Relaxed structures from a DFT study of N on O's site in amorphous In-Ga-Zn oxide (In:Ga:Zn = 2:3:1)

They can include metastable forms and reference structures, such as a clean host or a free molecule. Learned potentials proposed many of the starting structures, and made any amorphous part.

A periodic cell (Ga36In24NO101Zn12, charge +1), relaxed in r2SCAN:
174
Lattice="13.0351 0 0 0 13.0351 0 0 0 13.0351" pbc="T T T"
Ga 1.679 1.074 0.049
O 0.678 7.934 0.021
Ga 8.529 4.287 0.174
Ga 5.337 3.401 0.295
O 11.271 6.912 0.257
O 5.59 9.848 0.297
O 3.488 0.867 0.412
O 6.683 4.671 0.522
Ga 13.031 6.29 0.634
O 8.41 0.061 0.985
O 12.688 4.442 0.96
O 8.562 10.3 0.962
Ga 4.152 8.745 1.085
In 6.793 11.524 1.062
Zn 9.629 6.648 1.337
O 11.742 9.682 1.274
In 0.286 11.113 1.261
O 7.903 7.603 1.368
Ga 12.043 1.267 1.537
O 0.767 1.819 1.489
O 9.615 4.75 1.566
N 2.753 5.452 1.634
In 9.97 11.661 1.843
O 11.818 12.521 1.819
O 4.191 5.132 1.929
In 6.237 6.251 1.914
O 5.42 2.556 1.967
Ga 4.259 1.057 2.105
Zn 7.205 1.34 2.087
In 1.398 3.727 2.142
O 5.788 12.96 2.128
O 2.674 8.896 2.251
O 0.049 6.838 2.51
O 5.229 7.957 2.483
O 11.021 2.207 2.733
In 11.195 4.282 2.822
In 11.711 8.423 2.913
In 8.397 9.109 2.908
O 2.938 2.588 3.037
In 2.113 7.069 3.022
O 1.206 11.418 3.082
O 9.897 7.409 3.196
O 7.287 10.899 3.199
Zn 4.447 3.809 3.279
O 8.12 2.384 3.373
O 10.186 10.157 3.409
O 7.175 5.498 3.606
O 9.462 12.86 3.597
O 3.735 0.164 3.665
O 0.059 4.129 3.716
Ga 9.698 1.606 3.883
In 2.658 10.165 3.951
Zn 5.375 12.089 4.039
Zn 5.609 8.7 4.321
Zn 7.182 3.676 4.443
O 12.526 9.52 4.42
O 4.626 10.352 4.368
Ga 2.683 1.403 4.465
Ga 8.186 11.93 4.484
O 2.39 5.66 4.598
In 8.716 6.359 4.635
O 0.915 0.96 4.65
O 10.198 4.826 4.662
Ga 0.528 12.198 4.653
O 7.652 8.54 4.84
O 5.295 3.631 4.909
O 2.17 8.317 5.003
Ga 0.675 5.166 5.075
Ga 11.008 10.541 5.13
O 6.787 12.844 5.19
O 11.839 12.19 5.252
O 10.326 1.989 5.586
O 5.29 7.315 5.698
O 1.826 11.22 5.695
O 9.162 10.928 5.754
O 12.852 6.582 5.93
Zn 0.541 2.168 6.107
O 2.824 2.239 6.109
Ga 9.877 3.697 6.144
In 3.317 6.905 6.132
In 0.333 8.699 6.075
O 8.041 3.824 6.225
Ga 4.219 3.477 6.317
Ga 7.948 9.643 6.366
O 0.44 4.061 6.549
Zn 11.114 0.449 6.583
O 8.299 6.728 6.684
O 6.464 10.609 6.834
O 4.471 12.791 6.807
O 11.588 9.824 6.875
Ga 3.112 11.526 6.983
Ga 6.3 12.521 6.987
O 3.4 4.949 7.106
Ga 6.427 6.933 7.086
O 12.619 1.258 7.461
O 10.809 4.556 7.546
Ga 12.182 5.819 7.494
O 5.007 2.742 7.791
O 3.665 9.971 7.844
O 7.135 0.898 7.857
In 7.042 3.238 7.947
Ga 9.439 7.405 7.941
O 8.941 9.24 7.942
O 6.024 5.424 8.028
O 0.981 8.563 8.013
Zn 10.281 10.833 7.971
O 9.996 12.7 7.995
O 11.226 7.303 8.102
In 1.73 4.2 8.185
O 3.51 7.259 8.215
In 3.712 1.207 8.293
O 6.361 8.35 8.334
Ga 5.441 9.982 8.4
O 2.442 12.562 8.362
O 9.168 2.518 8.605
Ga 8.744 0.74 8.703
O 1.895 2.282 8.921
O 0.344 5.578 8.937
Ga 4.311 5.647 8.857
Ga 2.607 8.75 8.978
In 12.272 8.972 9.017
Ga 0.31 1.337 9.111
O 5.974 11.651 9.097
In 10.729 3.533 9.386
O 8.842 6.923 9.624
Zn 7.714 8.746 9.672
O 3 4.609 9.801
O 11.292 10.623 9.751
O 7.083 3.77 9.962
Ga 2.169 11.884 10.03
O 1.773 10.111 10.108
O 0.595 12.877 10.128
O 12.191 2.329 10.151
O 4.037 1.633 10.414
O 4.679 9.397 10.424
O 8.168 0.416 10.54
In 7.198 5.747 10.508
O 5.114 6.117 10.47
Ga 0.761 6.48 10.525
Ga 7.021 11.93 10.549
O 2.168 7.693 10.589
O 12.287 7.632 10.715
O 7.969 10.345 10.844
Ga 3.023 3.11 10.898
O 11.291 4.735 10.975
Zn 7.22 2.278 11.085
Zn 9.881 10.504 11.083
In 10.391 6.621 11.199
Ga 4.971 7.758 11.229
O 3.519 12.131 11.243
O 6.86 7.806 11.322
In 12.355 11.985 11.381
Ga 1.634 9.099 11.825
Ga 4.594 0.585 11.873
O 1.519 2.491 11.88
O 10.049 8.718 11.909
Ga 4.467 10.626 11.867
In 12.569 3.362 12.042
O 1.2 5.49 12.065
O 8.684 5.723 12.05
O 13.028 10.143 12.122
O 10.459 12.04 12.148
O 5.908 12.13 12.051
O 8.69 2.719 12.319
In 9.547 0.863 12.435
O 5.881 1.883 12.394
O 3.864 4.04 12.379
Ga 11.911 8.691 12.69
In 7.967 8.832 12.675
Ga 3.009 5.679 12.757
O 4.157 7.219 12.845
O 3.062 9.775 12.796
O 11.451 1.728 12.873
O 0.819 12.534 12.861

A periodic cell (Ga36In24NO101Zn12, charge +1), relaxed in HSE06:
174
Lattice="13.0351 0 0 0 13.0351 0 0 0 13.0351" pbc="T T T"
Ga 1.666 1.077 0.047
Ga 8.531 4.285 0.187
O 11.268 6.912 0.247
Ga 5.342 3.41 0.294
O 5.557 9.883 0.324
O 3.476 0.863 0.402
O 6.689 4.675 0.553
Ga 13.027 6.291 0.623
O 12.7 4.448 0.938
O 8.562 10.316 0.95
O 8.425 0.06 0.988
Ga 4.155 8.743 1.091
In 6.788 11.517 1.056
O 11.785 9.665 1.27
In 0.245 11.147 1.276
Zn 9.648 6.647 1.359
O 7.933 7.617 1.375
Ga 12.023 1.286 1.53
O 0.747 1.832 1.475
O 9.632 4.75 1.567
N 2.76 5.448 1.643
O 11.762 12.539 1.78
O 4.173 5.148 1.945
In 6.263 6.255 1.929
In 9.916 11.699 1.898
O 5.405 2.55 1.952
Ga 4.271 1.043 2.076
Zn 7.211 1.337 2.101
In 1.384 3.739 2.127
O 5.801 12.958 2.118
O 2.699 8.86 2.278
O 0.055 6.858 2.484
O 5.266 7.954 2.46
O 11.015 2.209 2.751
In 11.179 4.272 2.842
In 11.724 8.426 2.902
In 8.414 9.118 2.907
O 2.907 2.604 3.022
In 2.099 7.05 3.017
O 1.178 11.385 3.093
O 9.916 7.423 3.209
O 7.322 10.907 3.184
Zn 4.428 3.792 3.266
O 8.111 2.391 3.388
O 10.195 10.168 3.393
O 3.737 0.184 3.635
O 7.2 5.515 3.614
O 9.441 12.878 3.635
O 0.049 4.175 3.688
Ga 9.686 1.621 3.903
In 2.643 10.141 3.958
Zn 5.355 12.094 4.038
Zn 5.606 8.699 4.305
O 4.613 10.348 4.32
Ga 2.678 1.412 4.434
O 12.505 9.482 4.433
Zn 7.177 3.693 4.467
Ga 8.171 11.924 4.505
O 2.373 5.678 4.603
In 8.727 6.382 4.637
O 0.926 0.948 4.66
O 10.181 4.83 4.669
Ga 0.541 12.192 4.668
O 7.659 8.547 4.827
O 5.284 3.657 4.899
O 2.152 8.315 5.022
Ga 0.677 5.146 5.088
Ga 11.012 10.529 5.129
O 6.768 12.823 5.2
O 11.851 12.169 5.256
O 10.317 1.997 5.597
O 5.278 7.333 5.703
O 9.16 10.908 5.741
O 1.857 11.235 5.685
O 12.849 6.554 5.947
O 2.842 2.233 6.079
In 3.317 6.902 6.125
In 0.309 8.658 6.076
Zn 0.611 2.132 6.164
Ga 9.872 3.701 6.151
Ga 4.221 3.48 6.312
O 8.041 3.808 6.254
Ga 7.944 9.636 6.365
Zn 11.12 0.447 6.581
O 0.465 4.041 6.552
O 8.289 6.739 6.675
O 6.464 10.603 6.833
O 4.474 12.788 6.836
O 11.572 9.799 6.863
Ga 3.114 11.53 6.997
Ga 6.298 12.516 7.004
O 3.393 4.947 7.096
Ga 6.415 6.937 7.085
O 12.632 1.22 7.471
Ga 12.177 5.804 7.509
O 10.826 4.526 7.553
O 5.014 2.727 7.771
O 7.146 0.894 7.856
Ga 9.419 7.403 7.946
O 8.931 9.23 7.938
O 3.665 9.978 7.86
In 7.038 3.22 7.959
O 6.002 5.425 8.004
O 0.954 8.587 8.01
Zn 10.286 10.828 7.961
O 9.98 12.693 7.979
O 11.205 7.284 8.086
In 1.741 4.217 8.192
O 3.484 7.256 8.2
In 3.705 1.221 8.29
O 6.357 8.351 8.337
Ga 5.442 9.982 8.402
O 2.449 12.572 8.368
Ga 8.746 0.731 8.712
O 9.167 2.507 8.656
O 1.887 2.285 8.864
O 0.35 5.577 8.939
Ga 4.315 5.664 8.854
Ga 2.584 8.75 8.963
In 12.241 8.938 9.004
Ga 0.322 1.331 9.115
O 6.003 11.639 9.093
In 10.743 3.513 9.386
O 8.841 6.917 9.632
Zn 7.703 8.742 9.685
O 11.298 10.595 9.729
O 3.028 4.596 9.79
O 7.081 3.782 9.957
Ga 2.19 11.888 10.03
O 12.214 2.336 10.148
O 1.805 10.12 10.11
O 0.62 12.884 10.145
O 4.006 1.631 10.411
O 5.143 6.148 10.449
O 8.16 0.412 10.54
In 7.208 5.748 10.514
Ga 0.759 6.487 10.53
O 4.716 9.406 10.454
O 2.149 7.707 10.568
Ga 7.022 11.922 10.559
O 12.266 7.607 10.693
O 7.979 10.343 10.847
Ga 3.041 3.128 10.922
O 11.283 4.718 10.97
Zn 7.231 2.283 11.083
Zn 9.891 10.513 11.072
In 10.394 6.602 11.208
Ga 4.998 7.768 11.246
O 3.529 12.13 11.251
O 6.883 7.805 11.359
In 12.376 11.96 11.354
Ga 1.637 9.106 11.814
Ga 4.589 0.589 11.865
O 1.522 2.5 11.881
O 10.066 8.719 11.903
Ga 4.458 10.624 11.887
In 12.569 3.361 12.04
O 8.689 5.699 12.043
O 1.221 5.496 12.055
O 13.025 10.136 12.099
O 5.913 12.142 12.052
O 10.476 12.09 12.052
In 9.553 0.864 12.437
O 5.854 1.908 12.364
O 8.658 2.698 12.367
O 3.875 4.064 12.387
Ga 11.921 8.688 12.681
In 8.021 8.827 12.677
Ga 3.007 5.693 12.773
O 4.153 7.226 12.838
O 3.051 9.765 12.803
O 11.423 1.773 12.884
O 0.792 12.541 12.876
O 0.669 7.919 13.013

A periodic cell (Ga36In24NO101Zn12, net moment 1 μB), relaxed in r2SCAN:
174
Lattice="13.0351 0 0 0 13.0351 0 0 0 13.0351" pbc="T T T"
Ga 1.692 1.081 0.025
Ga 8.626 4.29 0.102
O 0.671 7.913 0.055
O 11.285 6.891 0.233
Ga 5.564 3.302 0.294
O 5.631 9.89 0.267
O 3.514 0.888 0.386
Ga 3.631 5.614 0.384
O 6.81 4.628 0.494
Ga 0.03 6.191 0.622
O 8.434 0.066 0.967
O 8.544 10.293 0.963
In 6.816 11.548 1.023
O 12.506 4.357 1.052
Ga 4.353 8.768 1.187
In 0.279 11.116 1.231
O 8.012 7.576 1.295
O 11.687 9.71 1.27
N 2.042 5.547 1.375
Zn 9.715 6.631 1.357
Ga 12.032 1.265 1.485
O 0.78 1.725 1.512
O 9.581 4.74 1.584
In 9.989 11.603 1.826
O 11.813 12.516 1.784
O 5.478 2.552 1.986
O 4.534 5.402 2.008
In 6.436 6.272 1.964
Ga 4.287 1.092 2.069
Zn 7.243 1.3 2.126
In 1.27 3.665 2.118
O 5.792 12.959 2.103
O 2.892 8.76 2.361
O 5.652 8.188 2.507
O 12.905 6.864 2.559
O 10.999 2.178 2.692
In 11.178 4.264 2.826
O 2.949 2.677 2.944
In 11.608 8.463 2.927
In 8.263 9.074 2.9
In 1.927 7.061 3.001
O 1.206 11.348 3.063
Zn 4.447 3.932 3.188
O 9.822 7.413 3.232
O 7.245 10.912 3.194
O 8.123 2.368 3.402
O 10.105 10.132 3.428
O 3.726 0.215 3.609
O 9.455 12.837 3.561
O 7.23 5.495 3.691
O 0.035 4.054 3.771
Ga 9.708 1.578 3.866
In 2.649 10.122 3.984
Zn 5.354 12.098 3.986
Ga 2.651 1.466 4.355
Zn 7.143 3.656 4.445
Zn 5.611 8.759 4.399
O 12.483 9.528 4.428
O 2.355 5.655 4.542
O 4.592 10.4 4.472
Ga 8.175 11.924 4.457
O 0.905 0.961 4.591
Ga 0.534 12.198 4.62
O 10.223 4.801 4.68
In 8.764 6.342 4.702
O 5.241 3.652 4.86
O 7.641 8.583 4.912
O 2.099 8.3 5.015
Ga 0.662 5.123 5.088
Ga 10.979 10.553 5.127
O 6.774 12.869 5.135
O 11.836 12.19 5.207
O 10.303 1.958 5.577
O 5.243 7.329 5.711
O 1.818 11.24 5.687
O 9.152 10.982 5.771
O 12.842 6.558 5.922
O 2.763 2.299 5.991
Zn 0.616 2.152 6.127
Ga 9.857 3.662 6.136
In 3.272 6.891 6.124
In 0.271 8.672 6.08
O 8.02 3.815 6.217
Ga 4.166 3.487 6.271
Ga 7.949 9.689 6.395
Zn 11.121 0.434 6.551
O 0.419 4.062 6.592
O 8.28 6.713 6.716
O 4.443 12.828 6.795
O 11.565 9.838 6.878
O 6.469 10.666 6.862
Ga 6.267 12.56 6.912
Ga 3.109 11.533 6.974
O 3.358 4.95 7.11
Ga 6.402 6.95 7.081
O 12.642 1.194 7.414
O 10.771 4.54 7.531
Ga 12.168 5.775 7.478
O 4.977 2.737 7.734
O 7.09 0.888 7.845
O 3.647 9.968 7.839
In 7.002 3.255 7.929
Ga 9.439 7.416 7.939
O 5.994 5.441 8.029
O 0.974 8.599 8.009
O 8.948 9.259 7.953
Zn 10.286 10.851 7.983
O 10.003 12.713 7.985
O 11.227 7.298 8.055
In 1.711 4.197 8.243
O 3.483 7.254 8.225
O 6.351 8.386 8.306
In 3.73 1.206 8.354
Ga 5.416 10.007 8.399
O 2.478 12.542 8.392
O 9.115 2.496 8.559
Ga 8.711 0.717 8.662
O 1.893 2.233 8.786
O 0.321 5.595 8.926
Ga 4.292 5.66 8.882
Ga 2.589 8.734 9.009
In 12.258 8.971 9.005
Ga 0.315 1.32 9.07
O 5.896 11.65 9.151
In 10.672 3.492 9.354
O 8.833 6.946 9.611
Zn 7.707 8.76 9.652
O 11.315 10.645 9.749
O 3.019 4.581 9.835
O 7.047 3.773 9.947
Ga 2.165 11.863 10.047
O 12.255 2.407 10.073
O 0.595 12.874 10.114
O 1.787 10.087 10.156
O 4.629 9.365 10.444
O 8.175 0.397 10.504
O 4.037 1.692 10.465
In 7.206 5.754 10.503
O 5.118 6.119 10.493
Ga 0.682 6.473 10.548
Ga 7.012 11.925 10.541
O 2.12 7.649 10.621
O 12.242 7.681 10.697
O 7.986 10.359 10.82
O 11.064 4.676 10.948
Zn 7.288 2.255 11.021
Ga 3.102 3.204 11.058
Zn 9.895 10.508 11.069
In 10.391 6.629 11.185
Ga 4.993 7.754 11.263
O 6.874 7.835 11.287
O 3.517 12.129 11.255
In 12.374 11.967 11.379
Ga 4.614 0.576 11.864
O 1.564 2.544 11.922
O 10.061 8.735 11.906
Ga 1.66 9.048 11.885
Ga 4.442 10.61 11.88
In 12.552 3.464 11.982
O 0.62 5.338 11.968
O 8.675 5.768 12.032
O 5.91 12.13 12.043
O 10.473 12.032 12.142
O 8.771 2.725 12.224
O 0.014 10.136 12.166
In 9.584 0.861 12.425
O 5.991 1.8 12.366
O 4.034 4.029 12.527
In 8.008 8.827 12.645
Ga 11.921 8.664 12.711
O 11.506 1.718 12.799
O 0.858 12.527 12.83
O 3.091 9.727 12.859
O 4.411 7.258 12.987

A periodic cell (Ga36In24NO101Zn12, net moment 1 μB), relaxed in HSE06:
174
Lattice="13.0351 0 0 0 13.0351 0 0 0 13.0351" pbc="T T T"
Ga 1.684 1.081 0.025
O 0.651 7.882 0.005
Ga 8.629 4.284 0.111
O 11.257 6.898 0.224
Ga 5.564 3.316 0.297
O 5.567 9.939 0.318
O 3.506 0.878 0.38
Ga 3.651 5.618 0.385
O 6.823 4.627 0.506
Ga 13.019 6.191 0.601
O 8.548 10.313 0.947
O 8.45 0.068 0.971
In 6.81 11.542 1.02
O 12.508 4.368 1.058
Ga 4.323 8.767 1.197
In 0.247 11.142 1.243
O 8.018 7.602 1.323
O 11.732 9.693 1.265
N 2.086 5.53 1.415
Zn 9.707 6.626 1.378
Ga 12.017 1.281 1.479
O 0.763 1.738 1.501
O 9.596 4.737 1.582
O 11.762 12.529 1.739
In 9.936 11.651 1.876
Ga 4.301 1.07 2.045
O 5.468 2.536 1.971
O 4.575 5.367 1.979
In 6.442 6.275 1.979
Zn 7.246 1.301 2.139
In 1.251 3.67 2.122
O 5.809 12.95 2.107
O 2.862 8.754 2.371
O 12.916 6.878 2.521
O 5.61 8.152 2.495
O 10.999 2.179 2.711
In 11.173 4.255 2.833
O 2.923 2.698 2.941
In 11.63 8.466 2.912
In 8.305 9.091 2.908
In 1.914 7.058 2.998
O 1.178 11.334 3.073
Zn 4.441 3.914 3.178
O 9.849 7.43 3.242
O 7.288 10.913 3.179
O 8.117 2.372 3.419
O 10.13 10.148 3.408
O 3.727 0.234 3.588
O 9.437 12.856 3.599
O 7.261 5.512 3.69
O 0.026 4.091 3.76
Ga 9.701 1.594 3.885
In 2.631 10.111 3.989
Zn 5.332 12.107 3.997
Ga 2.652 1.48 4.336
Zn 5.611 8.754 4.373
O 12.472 9.492 4.438
O 4.58 10.392 4.412
Zn 7.148 3.678 4.466
O 2.34 5.685 4.549
Ga 8.163 11.92 4.479
O 0.92 0.959 4.606
Ga 0.549 12.202 4.635
O 10.208 4.806 4.678
In 8.778 6.364 4.698
O 5.241 3.683 4.856
O 7.65 8.585 4.892
O 2.093 8.307 5.038
Ga 0.67 5.112 5.103
Ga 10.991 10.544 5.125
O 11.851 12.174 5.216
O 6.757 12.843 5.152
O 10.303 1.968 5.587
O 5.238 7.35 5.719
O 1.846 11.258 5.681
O 9.154 10.955 5.755
O 12.839 6.538 5.936
O 2.794 2.293 5.975
Ga 9.857 3.67 6.135
In 3.279 6.893 6.118
In 0.256 8.638 6.079
Zn 0.67 2.128 6.176
O 8.025 3.802 6.246
Ga 4.179 3.495 6.271
Ga 7.947 9.678 6.39
Zn 11.13 0.437 6.554
O 0.447 4.049 6.596
O 8.27 6.727 6.702
O 4.449 12.82 6.819
O 11.552 9.811 6.863
O 6.466 10.649 6.854
Ga 6.267 12.546 6.939
Ga 3.109 11.537 6.991
O 3.355 4.952 7.099
Ga 6.393 6.953 7.084
O 12.657 1.169 7.431
O 10.792 4.509 7.532
Ga 12.165 5.762 7.487
O 4.99 2.727 7.721
O 7.104 0.884 7.84
In 7.005 3.241 7.942
Ga 9.416 7.412 7.944
O 8.937 9.248 7.946
O 3.644 9.975 7.857
O 5.972 5.443 8.011
O 11.202 7.277 8.039
O 0.944 8.616 8.005
Zn 10.29 10.845 7.969
O 9.986 12.704 7.965
In 1.727 4.216 8.246
O 3.46 7.253 8.214
In 3.728 1.221 8.345
O 6.346 8.382 8.319
Ga 5.416 10.003 8.398
O 2.489 12.555 8.401
O 9.115 2.485 8.612
Ga 8.714 0.709 8.671
O 1.891 2.243 8.745
O 0.322 5.587 8.925
Ga 4.298 5.68 8.885
Ga 2.558 8.729 8.993
In 12.222 8.937 8.987
Ga 0.331 1.318 9.081
O 5.931 11.64 9.133
In 10.692 3.473 9.348
O 8.824 6.939 9.619
Zn 7.696 8.756 9.669
O 11.32 10.617 9.722
O 3.046 4.572 9.826
O 7.053 3.787 9.943
Ga 2.188 11.863 10.047
O 12.272 2.409 10.075
O 0.62 12.877 10.127
O 1.819 10.092 10.155
O 8.165 0.391 10.5
O 4.017 1.684 10.457
In 7.213 5.753 10.52
O 5.146 6.155 10.478
O 4.671 9.38 10.48
Ga 7.011 11.916 10.549
Ga 0.66 6.469 10.554
O 2.084 7.652 10.595
O 12.211 7.655 10.671
O 7.993 10.357 10.822
O 11.054 4.661 10.937
Zn 7.296 2.26 11.02
Ga 3.112 3.205 11.062
Zn 9.9 10.524 11.051
In 10.388 6.61 11.187
Ga 5.025 7.772 11.284
O 6.902 7.837 11.336
O 3.524 12.127 11.269
In 12.396 11.939 11.351
Ga 4.615 0.579 11.859
O 1.57 2.543 11.92
O 10.079 8.745 11.893
Ga 1.651 9.042 11.868
Ga 4.421 10.607 11.909
In 12.551 3.467 11.977
O 0.602 5.33 11.968
O 8.68 5.757 12.035
O 5.919 12.142 12.044
O 10.492 12.086 12.042
O 0.011 10.127 12.144
O 5.966 1.827 12.343
O 8.752 2.709 12.256
In 9.594 0.865 12.425
O 4.043 4.043 12.515
Ga 11.924 8.664 12.701
In 8.073 8.819 12.654
O 11.483 1.766 12.814
O 0.83 12.533 12.845
O 3.063 9.711 12.857
O 4.391 7.269 12.98

A periodic cell (Ga36In24NO101Zn12, charge -1), relaxed in r2SCAN:
174
Lattice="13.0351 0 0 0 13.0351 0 0 0 13.0351" pbc="T T T"
Ga 1.707 1.055 0.027
O 0.746 7.839 0.022
Ga 8.622 4.282 0.1
Ga 5.496 3.334 0.273
O 11.434 6.782 0.286
O 5.601 9.912 0.29
O 3.521 0.871 0.413
O 6.794 4.631 0.41
Ga 3.526 5.588 0.434
Ga 0.252 5.998 0.37
O 8.411 0.061 1.002
O 12.488 4.248 0.958
O 8.557 10.298 0.962
In 6.785 11.536 1.075
Ga 4.319 8.771 1.175
N 1.885 5.555 1.323
Zn 9.786 6.639 1.332
O 8.049 7.57 1.329
In 0.304 11.079 1.26
Ga 12.064 1.216 1.446
O 11.867 9.542 1.393
O 0.801 1.695 1.52
O 9.535 4.754 1.601
O 11.816 12.469 1.788
In 6.441 6.271 1.934
In 9.953 11.645 1.874
O 5.455 2.556 1.967
O 4.581 5.366 1.957
Ga 4.245 1.109 2.124
Zn 7.197 1.323 2.128
In 1.256 3.668 2.126
O 5.758 12.959 2.163
O 2.849 8.802 2.353
O 5.601 8.16 2.486
O 10.979 2.142 2.601
In 11.177 4.232 2.727
In 2.03 7.002 2.884
In 8.356 9.086 2.902
O 2.923 2.719 3.026
In 11.732 8.378 3.09
O 1.262 11.453 3.063
Zn 4.428 3.959 3.189
O 12.976 6.705 3.183
O 9.881 7.433 3.218
O 7.3 10.905 3.195
O 8.138 2.356 3.406
O 10.159 10.157 3.436
O 9.47 12.848 3.628
O 3.703 0.31 3.713
O 7.259 5.522 3.67
Ga 9.74 1.592 3.843
O 12.998 3.935 3.812
In 2.639 10.148 3.997
Zn 5.294 12.174 4.074
Zn 7.182 3.692 4.412
Zn 5.623 8.77 4.363
O 12.565 9.672 4.436
O 4.605 10.42 4.413
Ga 2.626 1.569 4.503
Ga 8.159 11.93 4.487
O 0.862 1.07 4.619
O 10.242 4.839 4.619
O 2.29 5.727 4.551
Ga 0.558 12.282 4.621
In 8.783 6.388 4.68
O 5.295 3.69 4.826
Ga 0.43 5.472 4.799
O 7.686 8.563 4.887
O 2.156 8.398 5.104
Ga 11.006 10.606 5.129
O 11.857 12.249 5.235
O 6.77 12.862 5.185
O 10.54 2.065 5.477
Zn 12.971 2.475 5.666
O 5.261 7.356 5.702
O 1.827 11.313 5.695
O 9.154 10.984 5.782
O 12.691 6.759 5.915
Ga 9.885 3.714 6.072
In 3.271 6.906 6.096
In 0.322 8.783 6.098
O 2.903 2.312 6.152
O 8.058 3.754 6.19
Ga 4.301 3.523 6.287
O 0.301 4.283 6.409
Ga 7.969 9.665 6.385
Zn 11.142 0.435 6.601
O 8.282 6.697 6.713
O 6.458 10.608 6.829
O 4.473 12.807 6.822
O 11.552 9.85 6.871
Ga 3.112 11.553 6.995
Ga 6.288 12.51 6.978
O 3.415 4.968 7.062
Ga 6.397 6.934 7.079
O 12.574 1.46 7.328
Ga 12.187 5.775 7.397
O 10.737 4.574 7.494
O 5.072 2.748 7.76
O 7.125 0.841 7.875
O 3.652 9.994 7.864
In 7.076 3.265 7.955
In 1.704 4.119 7.986
O 5.992 5.414 8
Ga 9.422 7.384 7.966
O 0.968 8.638 8.043
O 8.941 9.236 7.953
Zn 10.276 10.821 8.005
O 10.037 12.699 8.005
O 11.2 7.245 8.138
O 3.495 7.272 8.202
In 3.682 1.28 8.264
O 6.352 8.348 8.334
Ga 5.429 9.968 8.396
O 2.462 12.584 8.383
O 9.124 2.463 8.545
Ga 8.733 0.688 8.699
O 0.376 5.557 8.794
O 1.862 2.27 8.857
Ga 4.272 5.651 8.854
Ga 0.289 1.325 8.977
Ga 2.598 8.744 9.004
In 12.229 8.917 9.022
O 5.998 11.589 9.134
In 10.702 3.481 9.276
O 2.971 4.563 9.713
O 8.814 6.956 9.653
Zn 7.692 8.732 9.687
O 11.288 10.591 9.765
O 12.178 2.3 10.049
O 7.147 3.797 9.972
Ga 2.146 11.892 10.035
O 0.524 12.841 10.026
O 1.811 10.105 10.175
O 4.018 1.704 10.429
Ga 0.748 6.413 10.396
O 8.202 0.37 10.541
O 5.114 6.112 10.465
O 4.641 9.359 10.46
In 7.206 5.762 10.583
O 2.14 7.641 10.585
Ga 7.041 11.886 10.579
O 12.297 7.603 10.684
O 11.021 4.607 10.925
O 8.018 10.312 10.864
Ga 3.025 3.21 10.971
Zn 7.296 2.271 11.055
Zn 9.94 10.419 11.145
In 10.454 6.585 11.186
O 3.512 12.147 11.241
Ga 4.947 7.727 11.277
O 6.84 7.815 11.352
In 12.375 11.956 11.391
O 0.644 5.197 11.736
Ga 4.598 0.603 11.842
O 1.542 2.477 11.889
In 12.526 3.359 11.913
Ga 1.658 9.034 11.863
Ga 4.429 10.621 11.88
O 10.118 8.655 12.001
O 5.907 12.137 12.042
O 8.725 5.796 12.079
O 13.025 10.099 12.186
O 10.475 11.976 12.182
O 8.772 2.687 12.284
In 9.571 0.809 12.427
O 5.963 1.825 12.354
O 3.957 4.032 12.497
In 8.03 8.798 12.67
O 11.523 1.601 12.752
Ga 12.002 8.569 12.804
O 3.074 9.739 12.849
O 0.863 12.497 12.827
O 4.332 7.246 12.988
